Relaxed structures: I222 Ag2BaSnSe4(001) on Pnma CaMnO3(010)

1 cell of Ag2BaSnSe4(001) on 2 of CaMnO3(010), with [010] along [101]; the film is strained by +4.3% and −0.5% in the plane and −1.8% along its normal. The learned potential PET-MAD placed the film on the substrate, for up to three pairs of terminations. DFT then relaxed up to 6 Å on each side of the interface, with the rest of the substrate held and the rest of the film rigid, and the same atoms of each slab alone.

The interface (12 Ag, 6 Ba, 24 Ca, 24 Mn, 72 O, 24 Se and 6 Sn atoms), relaxed in r2SCAN+rVV10:
168
Lattice="5.2433 5.2808 0 -5.2433 5.2808 0 0 0 60.48" pbc="T T F"
O 2.388 2.697 7.475
O -5.009 5.338 7.475
O 0.234 5.338 7.475
O 2.389 7.978 7.475
Ca 0.059 2.459 7.635
Ca -2.675 5.099 7.634
Ca 2.569 5.099 7.634
Ca 0.059 7.74 7.635
O -1.102 3.755 9.133
O -1.52 6.395 9.135
O 3.724 6.395 9.135
O -1.102 9.036 9.133
Mn -2.615 2.638 9.322
Mn -0.007 5.278 9.321
Mn 5.237 5.278 9.321
Mn -2.615 7.918 9.322
O 1.101 1.531 9.585
O -3.722 4.171 9.584
O 1.521 4.171 9.584
O 1.101 6.812 9.585
O -2.286 2.578 11.212
Ca 0.028 2.832 11.219
O -0.336 5.217 11.212
O 4.908 5.217 11.212
Ca -2.65 5.472 11.219
Ca 2.594 5.472 11.219
O -2.286 7.859 11.212
Ca 0.028 8.113 11.219
O 1.099 1.53 12.811
O -3.72 4.17 12.811
O 1.523 4.17 12.811
O 1.099 6.811 12.811
Mn 0 0 13.072
Mn -2.622 2.64 13.072
Mn 2.622 2.64 13.072
Mn 0 5.281 13.072
O -1.099 3.751 13.334
O -1.523 6.391 13.334
O 3.72 6.391 13.334
O -1.098 9.031 13.334
Ca -0.039 2.431 14.925
O 2.27 2.692 14.925
Ca -2.583 5.072 14.925
Ca 2.66 5.072 14.925
O -4.891 5.333 14.925
O 0.352 5.333 14.925
Ca -0.039 7.712 14.925
O 2.27 7.973 14.925
O -1.099 3.751 16.515
O -1.523 6.391 16.515
O 3.72 6.391 16.515
O -1.098 9.031 16.515
Mn 0 0 16.777
Mn -2.622 2.64 16.777
Mn 2.622 2.64 16.777
Mn 0 5.281 16.777
O 1.099 1.53 17.039
O -3.72 4.17 17.039
O 1.523 4.17 17.039
O 1.099 6.811 17.039
O -2.27 2.588 18.63
Ca 0.039 2.849 18.63
O -0.352 5.229 18.63
O 4.891 5.229 18.63
Ca -2.66 5.49 18.63
Ca 2.583 5.49 18.63
O -2.27 7.869 18.63
Ca 0.039 8.13 18.63
O 1.099 1.53 20.22
O -3.72 4.17 20.22
O 1.523 4.17 20.22
O 1.099 6.811 20.22
Mn 0 0 20.482
Mn -2.622 2.64 20.482
Mn 2.622 2.64 20.482
Mn 0 5.281 20.482
O -1.099 3.751 20.744
O -1.523 6.391 20.744
O 3.72 6.391 20.744
O -1.098 9.031 20.744
Ca -0.039 2.431 22.334
O 2.27 2.692 22.334
Ca -2.583 5.072 22.334
Ca 2.66 5.072 22.334
O -4.891 5.333 22.334
O 0.352 5.333 22.334
Ca -0.039 7.712 22.334
O 2.27 7.973 22.334
O -1.107 3.752 23.911
O -1.51 6.399 23.879
O 3.722 6.407 23.936
O -1.112 9.036 23.894
Mn 2.612 7.927 24.139
Mn -0.009 5.285 24.198
Mn -2.612 7.905 24.153
Mn 0 10.546 24.182
O 1.121 1.512 24.443
O -3.721 4.162 24.431
O 1.523 4.149 24.454
O 1.114 6.809 24.467
O -2.269 2.68 26.029
Ca 0.05 2.832 26.013
O 4.901 5.174 26
O -0.397 5.269 26.022
Ca 2.6 5.498 26.04
O -2.138 7.778 26.013
Ca -2.694 5.417 26.108
Ca 0.118 8.115 26.13
O 1.466 4.06 27.377
O 1.184 1.483 27.506
O 1.163 6.784 27.713
Mn -2.567 7.965 27.734
Mn -2.52 2.658 27.789
O -3.778 4.091 27.784
Mn -0.027 0.109 27.872
Mn 0.073 5.272 27.892
O 3.699 6.429 28.055
O -1.173 9.066 28.209
O -1.11 3.759 28.262
O -1.478 6.47 28.366
Ag -2.429 4.913 29.918
Se 1.106 5.019 30.099
Se 0.372 0.461 30.236
Ba -0.423 7.905 30.452
Sn 0.072 2.893 30.952
Se -2.271 2.926 31.961
Se 2.011 2.72 32.641
Ag -2.774 5.405 32.732
Ag 2.473 5.436 33.497
Se -0.072 6.026 33.575
Se -0.197 10.233 33.64
Ba -0.236 2.832 35.025
Sn -0.236 8.114 35.023
Ag 2.386 5.47 36.508
Se 1.868 8.048 36.459
Se -2.34 8.175 36.46
Ag -2.856 5.474 37.633
Se -0.186 0.719 37.695
Se -0.283 4.946 37.693
Sn -0.236 2.833 39.123
Ba -0.236 8.113 39.125
Se 1.868 2.767 40.558
Se -2.34 2.894 40.56
Ag -2.858 5.471 40.608
Ag 2.387 5.474 41.733
Se -0.186 5.999 41.794
Se -0.283 10.226 41.792
Ba -0.236 2.832 43.224
Sn -0.236 8.114 43.222
Ag 2.386 5.47 44.707
Se 1.868 8.048 44.658
Se -2.34 8.175 44.659
Ag -2.856 5.474 45.832
Se -0.186 0.719 45.894
Se -0.283 4.946 45.892
Sn -0.236 2.833 47.322
Ba -0.236 8.113 47.324
Se -2.348 2.847 48.739
Se 1.876 2.813 48.739
Ag -2.861 5.469 48.921
Ag 2.386 5.47 49.701
Se -0.253 6.012 50.024
Se -0.215 10.215 50.027
Ba -0.236 2.83 51.285
Sn -0.235 8.113 51.531
Ag 2.391 5.471 52.628
Se 2.819 3.01 52.83
Se 1.958 7.932 52.831

The strained slab of I222 Ag2BaSnSe4(001) alone (12 Ag, 6 Ba, 24 Se and 6 Sn atoms), relaxed in r2SCAN+rVV10:
48
Lattice="5.2433 5.2808 0 -5.2433 5.2808 0 0 0 38.4" pbc="T T F"
Se -0.084 0.65 7.555
Se -0.421 5.043 7.555
Ag -2.875 5.483 7.783
Sn -0.255 2.846 8.838
Ba -0.258 8.13 9.063
Se -2.351 2.829 10.336
Se 1.838 2.861 10.338
Ag -2.873 5.486 10.689
Ag 2.366 5.487 11.45
Se -0.247 6.014 11.644
Se -0.263 10.245 11.644
Ba -0.255 2.849 13.047
Sn -0.256 8.131 13.045
Se 2.884 2.911 14.482
Ag 2.366 5.487 14.53
Se 1.849 8.065 14.481
Se -0.206 0.735 15.717
Se -0.302 4.962 15.714
Ag -2.876 5.491 15.655
Sn -0.256 2.85 17.145
Ba -0.255 8.129 17.147
Se 1.849 2.784 18.58
Se -2.36 2.911 18.582
Ag -2.877 5.487 18.63
Ag 2.368 5.491 19.755
Se -0.206 6.016 19.816
Se -0.302 10.243 19.814
Ba -0.255 2.849 21.246
Sn -0.256 8.131 21.244
Se 2.884 2.911 22.681
Ag 2.366 5.487 22.729
Se 1.849 8.065 22.68
Se -0.206 0.735 23.916
Se -0.302 4.962 23.914
Ag -2.876 5.491 23.854
Sn -0.256 2.85 25.344
Ba -0.255 8.129 25.346
Se 1.857 2.829 26.761
Se -2.367 2.863 26.761
Ag -2.88 5.486 26.942
Ag 2.367 5.487 27.723
Se -0.273 6.029 28.046
Se -0.234 10.232 28.049
Ba -0.256 2.847 29.306
Sn -0.254 8.129 29.553
Ag 2.372 5.487 30.65
Se 2.799 3.027 30.852
Se 1.939 7.948 30.853

The interface (12 Ag, 6 Ba, 24 Ca, 24 Mn, 72 O, 24 Se and 6 Sn atoms), relaxed in r2SCAN+rVV10:
168
Lattice="5.2433 5.2808 0 -5.2433 5.2808 0 0 0 60.48" pbc="T T F"
O 0.865 1.437 6.817
O -3.485 4.077 6.817
O 1.759 4.077 6.817
O 0.865 6.717 6.817
Mn 2.286 2.449 7.319
Mn -4.905 5.09 7.319
Mn 0.339 5.09 7.319
Mn 2.286 7.729 7.319
O -0.947 3.978 7.45
O -1.672 6.618 7.448
O 3.571 6.618 7.448
O -0.947 9.259 7.45
Ca -0.235 2.422 9.006
Ca -2.385 5.061 9.006
Ca 2.858 5.061 9.006
Ca -0.235 7.703 9.006
O 2.102 2.802 9.125
O -4.723 5.444 9.125
O 0.521 5.444 9.125
O 2.102 8.082 9.125
O -1.127 3.815 10.651
O -1.494 6.455 10.652
O 3.749 6.455 10.652
O -1.127 9.096 10.651
Mn 2.575 2.656 10.975
Mn -5.197 5.296 10.975
Mn 0.047 5.296 10.975
Mn 2.575 7.937 10.975
O 1.127 1.508 11.296
O -3.748 4.148 11.296
O 1.495 4.148 11.296
O 1.127 6.789 11.296
O -2.27 2.588 12.829
Ca 0.039 2.849 12.829
O -0.352 5.229 12.829
O 4.891 5.229 12.829
Ca -2.66 5.49 12.829
Ca 2.583 5.49 12.829
O -2.27 7.869 12.829
Ca 0.039 8.13 12.829
O 1.099 1.53 14.42
O -3.72 4.17 14.42
O 1.523 4.17 14.42
O 1.099 6.811 14.42
Mn 0 0 14.681
Mn -2.622 2.64 14.681
Mn 2.622 2.64 14.681
Mn 0 5.281 14.681
O -1.099 3.751 14.943
O -1.523 6.391 14.943
O 3.72 6.391 14.943
O -1.098 9.031 14.943
Ca -0.039 2.431 16.534
O 2.27 2.692 16.534
Ca -2.583 5.072 16.534
Ca 2.66 5.072 16.534
O -4.891 5.333 16.534
O 0.352 5.333 16.534
Ca -0.039 7.712 16.534
O 2.27 7.973 16.534
O -1.099 3.751 18.124
O -1.523 6.391 18.124
O 3.72 6.391 18.124
O -1.098 9.031 18.124
Mn 0 0 18.386
Mn -2.622 2.64 18.386
Mn 2.622 2.64 18.386
Mn 0 5.281 18.386
O 1.099 1.53 18.648
O -3.72 4.17 18.648
O 1.523 4.17 18.648
O 1.099 6.811 18.648
O -2.27 2.588 20.239
Ca 0.039 2.849 20.239
O -0.352 5.229 20.239
O 4.891 5.229 20.239
Ca -2.66 5.49 20.239
Ca 2.583 5.49 20.239
O -2.27 7.869 20.239
Ca 0.039 8.13 20.239
O 1.099 1.53 21.829
O -3.72 4.17 21.829
O 1.523 4.17 21.829
O 1.099 6.811 21.829
Mn 0 0 22.091
Mn -2.622 2.64 22.091
Mn 2.622 2.64 22.091
Mn 0 5.281 22.091
O -1.099 3.751 22.353
O -1.523 6.391 22.353
O 3.72 6.391 22.353
O -1.098 9.031 22.353
Ca -0.03 2.442 23.925
O 2.29 2.702 23.923
Ca -2.595 5.075 23.925
Ca 2.65 5.086 23.924
O -4.912 5.338 23.925
O 0.327 5.331 23.945
Ca -0.026 7.721 23.922
O 2.295 7.97 23.943
O -1.097 3.737 25.614
O -1.521 6.388 25.578
O 3.72 6.391 25.594
O -1.098 9.036 25.573
Mn 2.621 2.647 25.822
Mn -5.236 5.285 25.824
Mn -0.001 5.283 25.837
Mn 2.613 7.914 25.855
O 1.103 1.532 26.011
O -3.72 4.161 26.026
O 1.508 4.17 26.037
O 1.089 6.808 26.05
Ca -0.046 2.79 27.486
Ca 2.703 5.41 27.508
Ca -2.617 5.495 27.497
Ca -0.058 8.129 27.48
O -2.374 7.89 27.641
O -2.394 2.57 27.724
O -0.268 5.228 27.718
O 5.031 5.239 27.654
Ag -0.288 5.287 30.119
Se 2.208 4.886 30.451
Se -2.799 5.635 30.492
Sn 2.412 2.633 31.659
Ba 2.483 7.894 31.822
Se -0.693 7.92 33.072
Se 0.334 2.659 33.156
Ag -0.181 5.295 33.166
Ag 5.068 5.276 34.305
Se -2.83 4.744 34.41
Se 2.473 5.796 34.419
Ba 2.458 2.632 35.825
Sn 2.457 7.914 35.823
Se -0.682 2.567 37.259
Ag 5.079 5.27 37.308
Se 0.353 7.975 37.26
Ag -0.163 5.274 38.434
Se 2.41 4.745 38.493
Se -2.737 5.799 38.495
Sn 2.457 2.633 39.923
Ba 2.458 7.913 39.925
Se 0.353 2.694 41.36
Ag -0.165 5.27 41.408
Se -0.682 7.848 41.359
Ag 5.08 5.274 42.533
Se -2.833 4.745 42.592
Se 2.507 5.799 42.594
Ba 2.458 2.632 44.025
Sn 2.457 7.914 44.022
Se -0.682 2.567 45.458
Ag 5.079 5.27 45.507
Se 0.353 7.975 45.459
Ag -0.163 5.274 46.633
Se 2.41 4.745 46.692
Se -2.737 5.799 46.694
Sn 2.457 2.633 48.122
Ba 2.458 7.913 48.124
Se 0.345 2.647 49.54
Se -0.674 7.893 49.539
Ag -0.168 5.269 49.721
Ag 5.08 5.27 50.501
Se -2.765 4.734 50.828
Se 2.44 5.812 50.825
Ba 2.457 2.63 52.085
Sn 2.458 7.912 52.331
Ag 5.084 5.27 53.428
Se -0.592 2.451 53.631
Se 0.268 8.091 53.63
